Relaxed surfaces of Co5Al (P-62m)

Miller indices refer to the conventional cell with roughly a = 4.4 Å, c = 4.1 Å. A slab's termination, or an adsorbate's site, needn't be the most stable one. Unless it was free, the lattice is the bulk crystal's, which may come from another functional.

A (0001) slab (2 Al and 10 Co atoms, net moment 17.2 μB), relaxed in r2SCAN with the first 6 atoms held:
12
Lattice="4.3241 0 0 -2.162 3.7448 0 0 0 20.1826" pbc="T T F"
Al 0 0 5.549
Co 2.162 1.248 5.881
Co 0 2.497 5.881
Co 1.443 0 7.814
Co -0.721 1.249 7.814
Co 1.441 2.495 7.814
Al 0 0 9.859
Co 2.162 1.248 9.897
Co 0 2.497 9.897
Co 1.452 0 11.896
Co -0.726 1.257 11.896
Co 1.436 2.488 11.896

A (0001) slab (2 Al and 10 Co atoms, net moment 17.2 μB), relaxed in r2SCAN with the first 6 atoms held:
12
Lattice="4.3241 0 0 -2.162 3.7448 0 0 0 20.1826" pbc="T T F"
Co 1.457 0 5.8
Co -0.729 1.262 5.8
Co 1.433 2.483 5.8
Al 0 0 7.814
Co 2.162 1.248 7.814
Co 0 2.497 7.814
Co 1.416 0 9.883
Co -0.708 1.226 9.883
Co 1.454 2.519 9.883
Co 2.162 1.248 11.81
Co 0 2.497 11.81
Al 0 0 12.157

A (0001) slab with H2O added as an adsorbate (6 Al, 30 Co, 2 H and 1 O atoms, net moment 51.5 μB), relaxed in r2SCAN with the first 18 atoms held:
39
Lattice="0 7.4896 0 -6.4861 3.7448 0 0 0 20.1826" pbc="T T F"
Co -0.729 1.262 5.8
Co -2.891 2.483 5.8
Co -5.029 3.745 5.8
Co -0.705 3.745 5.8
Co -2.891 5.007 5.8
Co -5.053 6.227 5.8
Co -0.729 6.227 5.8
Co -2.867 7.49 5.8
Co -5.053 8.752 5.8
Al 0 0 7.814
Co -2.162 1.248 7.814
Co -4.324 2.497 7.814
Co 0 2.497 7.814
Al -2.162 3.745 7.814
Co -4.324 4.993 7.814
Co 0 4.993 7.814
Co -2.162 6.241 7.814
Al -4.324 7.49 7.814
Co -0.701 1.215 9.89
Co -2.87 2.523 9.873
Co -5.082 3.745 9.892
Co -0.752 3.745 9.873
Co -2.87 4.966 9.873
Co -5.031 6.268 9.874
Co -0.701 6.275 9.89
Co -2.913 7.49 9.872
Co -5.031 8.711 9.874
Co -2.155 1.247 11.788
Co -0.006 2.486 11.794
Co -4.333 4.992 11.796
Co -0.006 5.004 11.794
Co -2.155 6.243 11.788
Co -4.333 9.987 11.796
Al -2.163 3.745 12.149
Al -4.323 7.49 12.141
Al -6.476 3.745 12.346
O -0.261 7.49 14.398
H -0.825 0.774 14.56
H -0.825 6.716 14.56

A (0001) slab with H2O added as an adsorbate (6 Al, 30 Co, 2 H and 1 O atoms, net moment 51.6 μB), relaxed in r2SCAN with the first 18 atoms held:
39
Lattice="0 7.4896 0 -6.4861 3.7448 0 0 0 20.1826" pbc="T T F"
Al 0 0 5.549
Al -2.162 3.745 5.549
Al -4.324 7.49 5.549
Co -2.162 1.248 5.881
Co -4.324 2.497 5.881
Co 0 2.497 5.881
Co -4.324 4.993 5.881
Co 0 4.993 5.881
Co -2.162 6.241 5.881
Co -0.721 1.249 7.814
Co -2.883 2.495 7.814
Co -5.043 3.745 7.814
Co -0.719 3.745 7.814
Co -2.883 4.994 7.814
Co -5.045 6.24 7.814
Co -0.721 6.24 7.814
Co -2.881 7.49 7.814
Co -5.045 8.739 7.814
Al -4.301 7.49 9.845
Co -2.158 1.252 9.88
Co -4.326 2.521 9.924
Al -6.478 3.745 9.878
Al -2.14 3.745 9.856
Co -4.326 4.968 9.924
Co -6.467 6.246 9.874
Co -2.158 6.237 9.88
Co -6.467 8.733 9.874
Co -0.741 1.277 11.864
Co -2.902 2.462 11.872
Co -0.759 3.745 11.898
Co -2.902 5.028 11.872
Co -0.741 6.212 11.864
Co -5.081 6.262 11.872
Co -2.873 7.49 11.878
Co -5.081 8.717 11.872
Co -5.083 3.745 12.068
O -4.978 3.745 14.234
H -5.518 4.513 14.466
H -5.518 10.466 14.466

A (0001) slab with NH3 added as an adsorbate (6 Al, 30 Co, 3 H and 1 N atoms, net moment 51.4 μB), relaxed in r2SCAN with the first 18 atoms held:
40
Lattice="0 7.4896 0 -6.4861 3.7448 0 0 0 20.1826" pbc="T T F"
Al 0 0 5.549
Al -2.162 3.745 5.549
Al -4.324 7.49 5.549
Co -2.162 1.248 5.881
Co -4.324 2.497 5.881
Co 0 2.497 5.881
Co -4.324 4.993 5.881
Co 0 4.993 5.881
Co -2.162 6.241 5.881
Co -0.721 1.249 7.814
Co -2.883 2.495 7.814
Co -5.043 3.745 7.814
Co -0.719 3.745 7.814
Co -2.883 4.994 7.814
Co -5.045 6.24 7.814
Co -0.721 6.24 7.814
Co -2.881 7.49 7.814
Co -5.045 8.739 7.814
Al -4.336 7.51 9.85
Al -0.006 0.011 9.887
Co -2.137 1.262 9.922
Co -4.328 2.506 9.87
Co -0.024 2.482 9.922
Al -2.18 3.775 9.859
Co -4.331 5.017 9.88
Co -0.006 5.001 9.87
Co -2.179 6.259 9.88
Co -2.908 2.468 11.845
Co -0.683 3.753 11.845
Co -5.004 3.752 11.865
Co -2.868 4.968 11.917
Co -5.024 6.233 11.882
Co -0.747 6.21 11.865
Co -2.885 7.467 11.882
Co -5.047 8.742 11.873
Co -0.69 1.196 12.103
N -0.798 1.382 14.177
H -1.763 1.406 14.491
H -0.336 2.23 14.491
H -0.339 0.587 14.607

A (0001) slab with NH3 added as an adsorbate (6 Al, 30 Co, 3 H and 1 N atoms, net moment 51.5 μB), relaxed in r2SCAN with the first 18 atoms held:
40
Lattice="0 7.4896 0 -6.4861 3.7448 0 0 0 20.1826" pbc="T T F"
Co -0.729 1.262 5.8
Co -2.891 2.483 5.8
Co -5.029 3.745 5.8
Co -0.705 3.745 5.8
Co -2.891 5.007 5.8
Co -5.053 6.227 5.8
Co -0.729 6.227 5.8
Co -2.867 7.49 5.8
Co -5.053 8.752 5.8
Al 0 0 7.814
Co -2.162 1.248 7.814
Co -4.324 2.497 7.814
Co 0 2.497 7.814
Al -2.162 3.745 7.814
Co -4.324 4.993 7.814
Co 0 4.993 7.814
Co -2.162 6.241 7.814
Al -4.324 7.49 7.814
Co -0.705 1.222 9.872
Co -2.863 2.53 9.893
Co -5.075 3.744 9.873
Co -0.76 3.744 9.893
Co -2.863 4.959 9.893
Co -5.029 6.267 9.872
Co -0.705 6.267 9.873
Co -2.913 7.489 9.872
Co -5.029 8.711 9.872
Co -2.162 1.258 11.792
Co -4.315 2.501 11.792
Co -0.009 2.501 11.792
Co -4.315 4.987 11.792
Co -0.009 4.988 11.792
Co -2.162 6.231 11.792
Al 0 0 12.144
Al -4.324 7.489 12.146
Al -2.161 3.743 12.388
N -2.16 3.741 14.469
H -2.637 2.915 14.819
H -1.206 3.741 14.819
H -2.637 4.568 14.817
